Relaxed surfaces of CaYN7Hf8C3 (P2/m)

Miller indices refer to the conventional cell with roughly a = 5.6 Å, b = 3.3 Å, c = 13.6 Å, beta = 97.9°. A slab's termination, or an adsorbate's site, needn't be the most stable one. Unless it was free, the lattice is the bulk crystal's, which may come from another functional.

A (113) slab (12 C, 4 Ca, 32 Hf, 28 N and 4 Y atoms), relaxed in RPBE:
80
Lattice="6.582 0 0 -3.2766 16.5684 0 0 0 22.5811" pbc="T T F"
Ca 1.644 1.644 7.592
Y 4.949 1.671 7.74
C 0.01 9.916 7.75
N 0.049 16.341 7.716
N 3.275 16.314 7.673
N -0.034 3.495 7.782
N 3.334 3.49 7.842
C 3.291 6.664 7.753
N -0.011 13.169 7.849
C 3.315 13.163 7.771
Hf 1.655 5.03 7.931
N 0.012 6.663 7.869
Hf 4.938 8.299 7.931
N 3.299 9.917 7.874
Hf -1.632 11.542 7.946
Hf 1.662 11.532 7.928
Hf -1.655 14.81 7.897
Hf 1.678 14.824 7.873
Hf 4.934 5.046 7.95
Hf 1.651 8.289 7.951
N -1.618 14.769 10.015
N 1.636 14.754 9.989
Ca 0.005 0.022 10.116
Y 3.28 0.035 10.107
N 4.919 1.79 10.084
Hf 0.03 3.346 10.145
Hf 3.267 3.369 10.131
C 1.644 5.01 10.085
N 4.946 5.014 10.067
C -1.638 8.287 10.103
N 1.651 8.284 10.085
N -1.639 11.572 10.11
C 1.661 11.561 10.122
Hf 3.284 13.175 10.148
N 1.676 1.803 10.156
Hf 0.005 6.648 10.183
Hf 3.296 6.651 10.175
Hf 0.007 9.932 10.182
Hf 3.299 9.926 10.193
Hf 0.039 13.166 10.151
Hf 1.62 1.768 12.43
Hf 4.957 1.76 12.433
Hf 1.651 5.002 12.399
Hf 4.942 5.008 12.388
Hf -1.637 8.283 12.406
Hf 1.654 8.287 12.398
Hf 1.629 11.589 12.436
N -0.017 13.132 12.425
C -0.002 3.373 12.459
N 3.297 3.363 12.471
C 3.296 6.648 12.478
N 0.007 6.65 12.496
C 0.014 9.924 12.496
N 3.295 9.92 12.514
Hf -1.608 11.566 12.45
N 3.322 13.145 12.497
Y -1.621 14.9 12.474
Ca 1.653 14.912 12.465
N 0.023 0.181 12.592
N 3.277 0.165 12.566
Hf 3.291 3.393 14.635
Hf 0.008 6.645 14.63
Hf 3.303 6.635 14.65
Hf 3.307 9.888 14.631
Hf -0.019 0.11 14.708
Hf 3.314 0.124 14.684
N 1.67 1.766 14.732
Hf -0.003 3.402 14.653
N 4.942 5.018 14.707
N 1.647 8.271 14.712
Hf 0.003 9.905 14.651
N -1.675 11.444 14.739
C 4.926 1.772 14.81
C 1.649 5.019 14.831
C -1.632 8.271 14.828
N 1.693 11.439 14.799
Y 3.292 13.263 14.841
N -1.667 15.162 14.865
N 1.689 15.189 14.908
Ca 0.015 13.291 14.989

A (113) slab with N added as an adsorbate (12 C, 4 Ca, 32 Hf, 29 N and 4 Y atoms), relaxed in RPBE with the first 40 atoms held:
81
Lattice="6.582 0 0 -3.2766 16.5684 0 0 0 22.5811" pbc="T T F"
Ca 1.644 1.644 6.342
N 3.275 16.314 6.423
Y 4.949 1.671 6.49
N -0.034 3.495 6.532
C 3.291 6.664 6.503
C 0.01 9.916 6.5
C 3.315 13.163 6.521
N 0.049 16.341 6.466
N 3.334 3.49 6.592
N 0.012 6.663 6.619
N 3.299 9.917 6.624
N -0.011 13.169 6.599
Hf -1.655 14.81 6.647
Hf 1.678 14.824 6.623
Hf 1.655 5.03 6.681
Hf 4.934 5.046 6.7
Hf 1.651 8.289 6.701
Hf 4.938 8.299 6.681
Hf -1.632 11.542 6.696
Hf 1.662 11.532 6.678
N 1.636 14.754 8.739
N 4.919 1.79 8.834
C 1.644 5.01 8.835
N 4.946 5.014 8.817
N 1.651 8.284 8.835
N -1.618 14.769 8.765
Ca 0.005 0.022 8.866
Y 3.28 0.035 8.857
N 1.676 1.803 8.906
Hf 0.03 3.346 8.895
Hf 3.267 3.369 8.881
Hf 0.005 6.648 8.933
Hf 3.296 6.651 8.925
C -1.638 8.287 8.853
Hf 0.007 9.932 8.932
Hf 3.299 9.926 8.943
N -1.639 11.572 8.86
C 1.661 11.561 8.872
Hf 0.039 13.166 8.901
Hf 3.284 13.175 8.898
Hf 1.663 5.004 11.146
Hf 4.936 5.014 11.139
Hf 1.638 1.761 11.198
C 0.003 3.372 11.208
N 3.294 3.379 11.206
C 3.302 6.647 11.232
N 0.009 6.655 11.249
Hf -1.633 8.279 11.163
Hf 1.656 8.278 11.152
C 0.013 9.919 11.247
Hf -1.606 11.567 11.2
Hf 1.628 11.588 11.182
N -0.014 13.13 11.183
N 3.326 13.14 11.249
Y -1.61 14.898 11.223
Ca 1.651 14.91 11.226
N 3.267 0.155 11.291
Hf 4.936 1.735 11.273
N 3.297 9.915 11.265
N 0.034 0.159 11.354
N 1.596 1.758 13.445
C 4.939 1.767 13.448
Hf 0.036 3.447 13.384
Hf 3.312 6.628 13.401
Hf 0.015 6.654 13.38
Hf 0.004 9.902 13.401
Hf 3.307 9.876 13.381
Hf 0.027 0.056 13.456
Hf 3.312 0.117 13.519
Hf 3.277 3.374 13.46
N 4.946 5.009 13.46
N 1.651 8.269 13.463
N -1.671 11.445 13.489
C 1.654 5.015 13.572
C -1.629 8.272 13.57
N 1.697 11.44 13.551
Y 3.288 13.227 13.586
N -1.648 15.172 13.611
Ca 0.02 13.274 13.742
N 1.698 15.185 13.679
N 4.273 1.786 14.684
